Relaxed crystal structures

SrAg11 (I41/amd), relaxed in r2SCAN:
{"group": "I4_1/amd", "origin": 2, "cell": {"a": 11.318, "c": 7.404}, "sites": [["Sr", "4a", 0, 0.75, 0.125], ["Ag", "4b", 0, 0.25, 0.375], ["Ag", "8d", 0, 0, 0.5], ["Ag", "32i", 0.1219, 0.0439, 0.1796]]}

SrAg3Sb2 (C2/m), relaxed in r2SCAN:
{"group": "C2/m", "cell": {"a": 17.526, "b": 4.587, "c": 8.204, "beta": 115.16}, "sites": [["Sr", "4i", 0.1403, 0, 0.0635], ["Ag", "4i", 0.0548, 0, 0.4068], ["Ag", "4i", 0.3058, 0, 0.5362], ["Ag", "4i", 0.4029, 0, 0.3329], ["Sb", "4i", 0.2045, 0, 0.7244], ["Sb", "4i", 0.4791, 0, 0.8073]]}

Sr2Ag6In (P-3m1), relaxed in r2SCAN:
{"group": "P-3m1", "cell": {"a": 6.162, "c": 6.342}, "sites": [["Sr", "2d", "1/3", "2/3", 0.1521], ["Ag", "6i", 0.1794, 0.8206, 0.6629], ["In", "1a", 0, 0, 0]]}

Sr2Ag6In (Cmcm), relaxed in r2SCAN:
{"group": "Cmcm", "cell": {"a": 9.802, "b": 5.805, "c": 14.293}, "sites": [["Sr", "8f", 0, 0.1738, 0.1112], ["In", "4c", 0, 0.6678, 0.25], ["Ag", "8g", 0.2509, 0.411, 0.25], ["Ag", "16h", 0.3275, 0.1579, 0.0769]]}

Sr2Ag6In (P-3m1), relaxed in PBEsol:
{"group": "P-3m1", "cell": {"a": 6.073, "c": 6.286}, "sites": [["Sr", "2d", "1/3", "2/3", 0.1527], ["Ag", "6i", 0.1787, 0.8213, 0.6638], ["In", "1a", 0, 0, 0]]}

Sr2Ag5In3 (Ibam), relaxed in r2SCAN:
{"group": "Ibam", "cell": {"a": 11.173, "b": 13.925, "c": 6.364}, "sites": [["Sr", "8j", 0.2317, 0.1306, 0], ["Ag", "4a", 0, 0, 0.25], ["Ag", "8g", 0, 0.2936, 0.25], ["Ag", "8j", 0.1674, 0.3956, 0], ["In", "4b", 0.5, 0, 0.25], ["In", "8j", 0.0939, 0.8527, 0]]}

Sr2Ag5Sn3 (Ibam), relaxed in r2SCAN:
{"group": "Ibam", "cell": {"a": 11.626, "b": 12.919, "c": 6.634}, "sites": [["Sr", "8j", 0.2377, 0.124, 0], ["Ag", "4a", 0, 0, 0.25], ["Ag", "8g", 0, 0.2662, 0.25], ["Ag", "8j", 0.1456, 0.3838, 0], ["Sn", "4b", 0.5, 0, 0.25], ["Sn", "8j", 0.1239, 0.865, 0]]}

BaSrAg3 (Cmcm), relaxed in r2SCAN:
{"group": "Cmcm", "cell": {"a": 4.395, "b": 29.095, "c": 4.79}, "sites": [["Ba", "4c", 0, 0.0726, 0.25], ["Sr", "4c", 0, 0.7958, 0.25], ["Ag", "4c", 0, 0.379, 0.25], ["Ag", "4c", 0, 0.4754, 0.25], ["Ag", "4c", 0, 0.6743, 0.25]]}

SrAg3Sb2 (P-3m1), relaxed in r2SCAN:
{"group": "P-3m1", "cell": {"a": 4.666, "c": 7.864}, "sites": [["Sr", "1a", 0, 0, 0], ["Sb", "2d", "1/3", "2/3", 0.2542], ["Ag", "2d", "1/3", "2/3", 0.6367], ["Ag", "1b", 0, 0, 0.5]]}

SrAg3Sb2 (C2/m), no spin, relaxed in r2SCAN:
{"group": "C2/m", "cell": {"a": 8.803, "b": 4.382, "c": 7.809, "beta": 100.33}, "sites": [["Sr", "2a", 0, 0, 0], ["Ag", "2c", 0, 0, 0.5], ["Ag", "4i", 0.3214, 0, 0.6348], ["Sb", "4i", 0.353, 0, 0.2575]]}
